Relaxed structures from a DFT study of hexafluorobutadiene adsorbed on Ir(111), with a quarter layer of O in fcc hollows (2×2)

They can include metastable forms and reference structures, such as a clean host or a free molecule. Learned potentials proposed many of the starting structures, and made any amorphous part.

A slab (C4F6Ir64O4), relaxed in r2SCAN+rVV10 with the first 32 atoms held:
78
Lattice="10.8437 0 0 -5.4218 9.3909 0 0 0 29" pbc="T T F"
Ir 0 1.565 5
Ir 2.711 1.565 5
Ir 5.422 1.565 5
Ir 8.133 1.565 5
Ir -1.355 3.913 5
Ir 1.355 3.913 5
Ir 4.066 3.913 5
Ir 6.777 3.913 5
Ir -2.711 6.261 5
Ir 0 6.261 5
Ir 2.711 6.261 5
Ir 5.422 6.261 5
Ir -4.066 8.608 5
Ir -1.355 8.608 5
Ir 1.355 8.608 5
Ir 4.066 8.608 5
Ir 1.355 0.783 7.213
Ir 4.066 0.783 7.213
Ir 6.777 0.783 7.213
Ir 9.488 0.783 7.213
Ir 0 3.13 7.213
Ir 2.711 3.13 7.213
Ir 5.422 3.13 7.213
Ir 8.133 3.13 7.213
Ir -1.355 5.478 7.213
Ir 1.355 5.478 7.213
Ir 4.066 5.478 7.213
Ir 6.777 5.478 7.213
Ir -2.711 7.826 7.213
Ir 0 7.826 7.213
Ir 2.711 7.826 7.213
Ir 5.422 7.826 7.213
Ir 0.001 0.011 9.401
Ir 8.132 0 9.425
Ir 4.075 2.347 9.369
Ir 6.784 2.341 9.416
Ir 9.481 2.335 9.438
Ir 1.357 2.354 9.406
Ir -2.7 4.68 9.38
Ir -0.003 4.688 9.388
Ir 2.713 4.699 9.367
Ir 5.43 4.689 9.371
Ir -4.061 7.044 9.375
Ir -1.345 7.04 9.398
Ir 4.064 7.048 9.417
Ir 1.359 7.058 9.401
Ir -2.706 9.387 9.374
Ir 0.017 9.388 9.387
Ir -4.064 8.606 11.537
Ir 0.035 1.574 11.585
Ir 2.685 1.6 11.599
Ir 5.412 1.616 11.574
Ir -1.361 3.901 11.564
Ir 1.376 3.885 11.607
Ir 4.067 3.917 11.554
Ir 6.761 3.884 11.611
Ir -2.661 6.281 11.629
Ir -0.053 6.288 11.639
Ir 2.749 6.254 11.616
Ir 5.393 6.262 11.618
Ir -1.361 8.54 11.625
Ir 4.098 8.559 11.56
Ir 1.376 8.604 11.677
Ir 8.12 1.557 11.845
O 4.023 0.77 12.838
O 1.339 5.475 12.867
O 6.798 5.489 12.869
O 0.189 1.454 13.639
C 1.462 8.917 13.723
C 7.354 0.984 13.836
F 4.487 8.881 13.836
C 8.669 1.555 13.868
C 10.009 0.907 14.212
F 0.26 8.816 14.343
F 6.41 1.776 14.372
F 8.7 2.795 14.436
F 2.263 8.048 14.387
F 10.152 0.845 15.545

A slab (C4F6Ir64O4), relaxed in r2SCAN+rVV10 with the first 32 atoms held:
78
Lattice="10.8437 0 0 -5.4218 9.3909 0 0 0 29" pbc="T T F"
Ir 0 1.565 5
Ir 2.711 1.565 5
Ir 5.422 1.565 5
Ir 8.133 1.565 5
Ir -1.355 3.913 5
Ir 1.355 3.913 5
Ir 4.066 3.913 5
Ir 6.777 3.913 5
Ir -2.711 6.261 5
Ir 0 6.261 5
Ir 2.711 6.261 5
Ir 5.422 6.261 5
Ir -4.066 8.608 5
Ir -1.355 8.608 5
Ir 1.355 8.608 5
Ir 4.066 8.608 5
Ir 1.355 0.783 7.213
Ir 4.066 0.783 7.213
Ir 6.777 0.783 7.213
Ir 9.488 0.783 7.213
Ir 0 3.13 7.213
Ir 2.711 3.13 7.213
Ir 5.422 3.13 7.213
Ir 8.133 3.13 7.213
Ir -1.355 5.478 7.213
Ir 1.355 5.478 7.213
Ir 4.066 5.478 7.213
Ir 6.777 5.478 7.213
Ir -2.711 7.826 7.213
Ir 0 7.826 7.213
Ir 2.711 7.826 7.213
Ir 5.422 7.826 7.213
Ir -0.001 0.004 9.37
Ir 2.71 -0.001 9.374
Ir 1.353 2.342 9.395
Ir 6.789 2.348 9.4
Ir -1.347 2.362 9.397
Ir 4.07 2.356 9.398
Ir -2.69 4.688 9.392
Ir 0.002 4.698 9.415
Ir 2.723 4.681 9.421
Ir 5.413 4.685 9.415
Ir -4.061 7.034 9.375
Ir -1.357 7.042 9.399
Ir 1.361 7.035 9.411
Ir 4.054 7.035 9.426
Ir 0.01 9.386 9.371
Ir 2.711 9.384 9.39
Ir 0.032 1.556 11.605
Ir 2.662 1.554 11.608
Ir 5.498 1.568 11.621
Ir 8.106 1.606 11.641
Ir 6.825 3.839 11.635
Ir 1.37 3.888 11.578
Ir 4.079 3.892 11.588
Ir -2.73 6.297 11.582
Ir -0.052 6.322 11.634
Ir 2.704 6.271 11.606
Ir 5.372 6.314 11.622
Ir -4.072 8.608 11.558
Ir -1.375 8.6 11.605
Ir 1.36 8.591 11.561
Ir 4.076 8.57 11.625
Ir -1.267 3.936 11.735
O 6.722 5.448 12.832
O 4.083 0.806 12.852
O 9.478 0.774 12.873
F 4.081 3.77 13.544
C 1.088 4.033 13.623
C -0.406 4.455 13.648
C -0.524 5.968 13.63
O 2.628 5.962 13.72
F -1.798 6.322 14.013
C 2.086 5 14.24
F 1.214 2.845 14.299
F 0.249 6.592 14.571
F -1.055 3.884 14.702
F 2.332 4.777 15.499

A slab (Ir64O4), relaxed in r2SCAN+rVV10 with the first 32 atoms held:
68
Lattice="10.8437 0 0 -5.4218 9.3909 0 0 0 25" pbc="T T F"
Ir 0 1.565 5
Ir 2.711 1.565 5
Ir 5.422 1.565 5
Ir 8.133 1.565 5
Ir -1.355 3.913 5
Ir 1.355 3.913 5
Ir 4.066 3.913 5
Ir 6.777 3.913 5
Ir -2.711 6.261 5
Ir 0 6.261 5
Ir 2.711 6.261 5
Ir 5.422 6.261 5
Ir -4.066 8.608 5
Ir -1.355 8.608 5
Ir 1.355 8.608 5
Ir 4.066 8.608 5
Ir 1.355 0.783 7.213
Ir 4.066 0.783 7.213
Ir 6.777 0.783 7.213
Ir 9.488 0.783 7.213
Ir 0 3.13 7.213
Ir 2.711 3.13 7.213
Ir 5.422 3.13 7.213
Ir 8.133 3.13 7.213
Ir -1.355 5.478 7.213
Ir 1.355 5.478 7.213
Ir 4.066 5.478 7.213
Ir 6.777 5.478 7.213
Ir -2.711 7.826 7.213
Ir 0 7.826 7.213
Ir 2.711 7.826 7.213
Ir 5.422 7.826 7.213
Ir 0.009 0.005 9.39
Ir 8.133 0.005 9.398
Ir 1.362 2.348 9.416
Ir 4.07 2.343 9.388
Ir 6.779 2.348 9.422
Ir -1.353 2.352 9.353
Ir -2.699 4.687 9.395
Ir -0.004 4.688 9.399
Ir 2.713 4.686 9.371
Ir 5.432 4.687 9.375
Ir -4.06 7.043 9.387
Ir -1.35 7.042 9.405
Ir 1.358 7.043 9.381
Ir 4.07 7.026 9.397
Ir -2.707 9.385 9.38
Ir 0.005 9.386 9.381
Ir 4.066 8.559 11.548
Ir 0.021 1.549 11.626
Ir 8.11 1.541 11.628
Ir 2.668 1.584 11.632
Ir 5.46 1.584 11.625
Ir -1.351 3.883 11.608
Ir 1.398 3.892 11.615
Ir 4.068 3.906 11.567
Ir 6.737 3.886 11.617
Ir -2.664 6.288 11.63
Ir -0.051 6.282 11.633
Ir 2.752 6.271 11.626
Ir 5.378 6.279 11.63
Ir -1.356 8.548 11.635
Ir -4.1 8.626 11.563
Ir 1.39 8.623 11.56
O 4.068 0.767 12.865
O 9.482 2.313 12.912
O 1.351 5.495 12.874
O 6.784 5.495 12.869

A slab (C4F6Ir64O4), relaxed in rev-vdW-DF2 with the first 32 atoms held:
78
Lattice="10.9141 0 0 -5.4571 9.4519 0 0 0 29.1885" pbc="T T F"
Ir 0 1.575 5.033
Ir 2.729 1.575 5.033
Ir 5.457 1.575 5.033
Ir 8.186 1.575 5.033
Ir -1.364 3.938 5.033
Ir 1.364 3.938 5.033
Ir 4.092 3.938 5.033
Ir 6.821 3.938 5.033
Ir -2.729 6.302 5.033
Ir 0 6.302 5.033
Ir 2.729 6.302 5.033
Ir 5.457 6.302 5.033
Ir -4.092 8.664 5.033
Ir -1.364 8.664 5.033
Ir 1.364 8.664 5.033
Ir 4.092 8.664 5.033
Ir 1.364 0.788 7.26
Ir 4.092 0.788 7.26
Ir 6.821 0.788 7.26
Ir 9.55 0.788 7.26
Ir 0 3.15 7.26
Ir 2.729 3.15 7.26
Ir 5.457 3.15 7.26
Ir 8.186 3.15 7.26
Ir -1.364 5.514 7.26
Ir 1.364 5.514 7.26
Ir 4.092 5.514 7.26
Ir 6.821 5.514 7.26
Ir -2.729 7.877 7.26
Ir 0 7.877 7.26
Ir 2.729 7.877 7.26
Ir 5.457 7.877 7.26
Ir 4.101 2.362 9.431
Ir -2.719 4.711 9.44
Ir -0.003 4.72 9.448
Ir 2.729 4.729 9.429
Ir 5.465 4.721 9.434
Ir -4.089 7.089 9.436
Ir -2.724 9.449 9.435
Ir 0.017 9.449 9.449
Ir -0.001 0.014 9.462
Ir 8.184 0.002 9.486
Ir 9.542 2.349 9.5
Ir 1.365 2.369 9.47
Ir 6.828 2.356 9.484
Ir -1.355 7.087 9.463
Ir 1.367 7.105 9.463
Ir 4.09 7.092 9.477
Ir 5.444 1.623 11.646
Ir -1.37 3.929 11.636
Ir 4.093 3.943 11.629
Ir 4.123 8.615 11.632
Ir -4.093 8.663 11.611
Ir 0.032 1.585 11.664
Ir 2.706 1.607 11.671
Ir 1.383 3.914 11.679
Ir 6.805 3.914 11.683
Ir -2.681 6.322 11.702
Ir -0.05 6.329 11.712
Ir 2.765 6.296 11.689
Ir 5.429 6.304 11.692
Ir -1.372 8.602 11.696
Ir 1.387 8.662 11.754
Ir 8.174 1.566 11.928
O 4.047 0.774 12.93
O 1.348 5.511 12.954
O 6.842 5.527 12.957
O 0.191 1.492 13.726
C 1.483 8.983 13.817
C 7.408 0.995 13.927
C 8.73 1.572 13.964
F 4.55 8.96 13.982
C 10.082 0.937 14.317
F 0.273 8.871 14.442
F 6.459 1.787 14.478
F 8.749 2.825 14.53
F 2.296 8.109 14.481
F 10.235 0.922 15.664

A slab (C4F6Ir64O4), relaxed in vdW-DF2 with the first 32 atoms held:
78
Lattice="11.2731 0 0 -5.6365 9.7628 0 0 0 30.1484" pbc="T T F"
Ir 0 1.627 5.198
Ir 2.818 1.627 5.198
Ir 5.637 1.627 5.198
Ir 8.455 1.627 5.198
Ir -1.409 4.068 5.198
Ir 1.409 4.068 5.198
Ir 4.227 4.068 5.198
Ir 7.045 4.068 5.198
Ir -2.818 6.509 5.198
Ir 0 6.509 5.198
Ir 2.818 6.509 5.198
Ir 5.637 6.509 5.198
Ir -4.227 8.949 5.198
Ir -1.409 8.949 5.198
Ir 1.409 8.949 5.198
Ir 4.227 8.949 5.198
Ir 1.409 0.814 7.499
Ir 4.227 0.814 7.499
Ir 7.045 0.814 7.499
Ir 9.864 0.814 7.499
Ir 0 3.254 7.499
Ir 2.818 3.254 7.499
Ir 5.637 3.254 7.499
Ir 8.455 3.254 7.499
Ir -1.409 5.695 7.499
Ir 1.409 5.695 7.499
Ir 4.227 5.695 7.499
Ir 7.045 5.695 7.499
Ir -2.818 8.136 7.499
Ir 0 8.136 7.499
Ir 2.818 8.136 7.499
Ir 5.637 8.136 7.499
Ir 4.238 2.438 9.728
Ir -2.808 4.869 9.737
Ir -0.003 4.878 9.747
Ir 2.82 4.892 9.728
Ir 5.64 4.88 9.73
Ir -4.224 7.323 9.735
Ir -2.812 9.761 9.737
Ir 11.259 -0.001 9.768
Ir 1.4 2.448 9.78
Ir 7.052 2.429 9.779
Ir 9.836 2.425 9.8
Ir -1.397 7.325 9.772
Ir 1.411 7.344 9.774
Ir 4.216 7.329 9.785
Ir 0.026 9.761 9.754
Ir 2.819 9.758 9.819
Ir 0.037 1.662 12.039
Ir 5.666 1.731 12.031
Ir -1.419 4.053 12.005
Ir 4.222 4.074 11.998
Ir 4.28 8.903 12.019
Ir -4.212 8.96 11.974
Ir 2.725 1.704 12.082
Ir 1.426 4.002 12.089
Ir 7.024 4.004 12.078
Ir -2.731 6.548 12.112
Ir 2.89 6.517 12.079
Ir 5.582 6.508 12.069
Ir -0.083 6.557 12.121
Ir -1.409 8.827 12.103
Ir 1.445 8.951 12.189
Ir 8.44 1.637 12.401
O 4.186 0.801 13.208
O 1.391 5.696 13.293
O 7.076 5.711 13.293
F 4.559 8.88 14.053
C 1.527 9.333 14.295
C 7.641 1.038 14.417
O 0.091 1.449 14.408
C 8.951 1.655 14.456
C 10.306 1.16 14.936
F 6.657 1.842 14.949
F 0.265 9.241 14.883
F 2.308 8.46 15.029
F 8.91 2.949 15.057
F 10.289 0.693 16.198

A slab (C4F6Ir64O4), relaxed in rev-vdW-DF2 with the first 32 atoms held:
78
Lattice="10.9141 0 0 -5.4571 9.4519 0 0 0 29.1885" pbc="T T F"
Ir 0 1.575 5.033
Ir 2.729 1.575 5.033
Ir 5.457 1.575 5.033
Ir 8.186 1.575 5.033
Ir -1.364 3.938 5.033
Ir 1.364 3.938 5.033
Ir 4.092 3.938 5.033
Ir 6.821 3.938 5.033
Ir -2.729 6.302 5.033
Ir 0 6.302 5.033
Ir 2.729 6.302 5.033
Ir 5.457 6.302 5.033
Ir -4.092 8.664 5.033
Ir -1.364 8.664 5.033
Ir 1.364 8.664 5.033
Ir 4.092 8.664 5.033
Ir 1.364 0.788 7.26
Ir 4.092 0.788 7.26
Ir 6.821 0.788 7.26
Ir 9.55 0.788 7.26
Ir 0 3.15 7.26
Ir 2.729 3.15 7.26
Ir 5.457 3.15 7.26
Ir 8.186 3.15 7.26
Ir -1.364 5.514 7.26
Ir 1.364 5.514 7.26
Ir 4.092 5.514 7.26
Ir 6.821 5.514 7.26
Ir -2.729 7.877 7.26
Ir 0 7.877 7.26
Ir 2.729 7.877 7.26
Ir 5.457 7.877 7.26
Ir -0.003 0.005 9.433
Ir 2.727 0 9.435
Ir 6.824 7.081 9.434
Ir 0.009 9.447 9.433
Ir -1.356 2.379 9.46
Ir 1.361 2.358 9.461
Ir 4.096 2.373 9.46
Ir 6.833 2.364 9.465
Ir -2.708 4.718 9.453
Ir 0.002 4.73 9.478
Ir 2.74 4.712 9.484
Ir 5.447 4.715 9.474
Ir -1.367 7.089 9.465
Ir 1.368 7.079 9.473
Ir 4.079 7.082 9.49
Ir 2.728 9.446 9.45
Ir -2.754 6.334 11.649
Ir 1.369 8.648 11.635
Ir -4.099 8.664 11.631
Ir 0.032 1.567 11.678
Ir 2.684 1.56 11.677
Ir 5.531 1.576 11.692
Ir 8.16 1.616 11.714
Ir 1.379 3.917 11.657
Ir 4.106 3.917 11.663
Ir 6.87 3.871 11.707
Ir 2.72 6.312 11.682
Ir -0.053 6.365 11.712
Ir 5.415 6.352 11.691
Ir 4.102 8.628 11.698
Ir -1.383 8.659 11.676
Ir -1.277 3.964 11.809
O 4.111 0.811 12.942
O 6.765 5.482 12.927
O 9.537 0.779 12.959
F 4.124 3.797 13.632
C 1.087 4.065 13.713
C -0.411 4.492 13.736
C -0.532 6.011 13.72
O 2.645 5.997 13.81
F -1.81 6.371 14.113
C 2.089 5.035 14.334
F 1.212 2.868 14.392
F 0.254 6.642 14.662
F -1.071 3.915 14.793
F 2.332 4.818 15.609

A slab (C4F6Ir64O4), relaxed in vdW-DF2 with the first 32 atoms held:
78
Lattice="11.2731 0 0 -5.6365 9.7628 0 0 0 30.1484" pbc="T T F"
Ir 0 1.627 5.198
Ir 2.818 1.627 5.198
Ir 5.637 1.627 5.198
Ir 8.455 1.627 5.198
Ir -1.409 4.068 5.198
Ir 1.409 4.068 5.198
Ir 4.227 4.068 5.198
Ir 7.045 4.068 5.198
Ir -2.818 6.509 5.198
Ir 0 6.509 5.198
Ir 2.818 6.509 5.198
Ir 5.637 6.509 5.198
Ir -4.227 8.949 5.198
Ir -1.409 8.949 5.198
Ir 1.409 8.949 5.198
Ir 4.227 8.949 5.198
Ir 1.409 0.814 7.499
Ir 4.227 0.814 7.499
Ir 7.045 0.814 7.499
Ir 9.864 0.814 7.499
Ir 0 3.254 7.499
Ir 2.818 3.254 7.499
Ir 5.637 3.254 7.499
Ir 8.455 3.254 7.499
Ir -1.409 5.695 7.499
Ir 1.409 5.695 7.499
Ir 4.227 5.695 7.499
Ir 7.045 5.695 7.499
Ir -2.818 8.136 7.499
Ir 0 8.136 7.499
Ir 2.818 8.136 7.499
Ir 5.637 8.136 7.499
Ir -0.003 0.007 9.731
Ir 2.814 0.004 9.736
Ir 5.645 -0.001 9.73
Ir 7.05 7.312 9.738
Ir 2.817 9.757 9.749
Ir 1.401 2.441 9.765
Ir 7.063 2.444 9.774
Ir -1.401 2.459 9.761
Ir 4.233 2.45 9.767
Ir -2.794 4.873 9.752
Ir 0.001 4.886 9.78
Ir 2.833 4.856 9.79
Ir 5.628 4.872 9.786
Ir -1.414 7.324 9.755
Ir 1.402 7.308 9.775
Ir 4.205 7.315 9.803
Ir 4.247 4.041 12.029
Ir -2.802 6.586 12.034
Ir 1.406 8.925 12.008
Ir -4.245 8.953 12.002
Ir 0.057 1.636 12.067
Ir 2.706 1.64 12.081
Ir 5.785 1.652 12.104
Ir 8.423 1.681 12.121
Ir 7.115 3.944 12.11
Ir 1.428 4.047 12.055
Ir 2.803 6.524 12.059
Ir -0.068 6.592 12.122
Ir 5.525 6.604 12.1
Ir -1.442 8.89 12.072
Ir 4.222 8.878 12.105
Ir -1.295 4.1 12.242
O 4.253 0.847 13.222
O 6.991 5.669 13.204
O 9.856 0.802 13.318
F 4.288 3.917 14.039
C 1.109 4.225 14.162
C -0.387 4.667 14.199
C -0.53 6.186 14.166
O 2.697 6.13 14.32
F -1.843 6.532 14.552
F 1.219 2.985 14.823
C 2.127 5.171 14.818
F 0.244 6.851 15.127
F -1.055 4.09 15.283
F 2.364 4.898 16.109
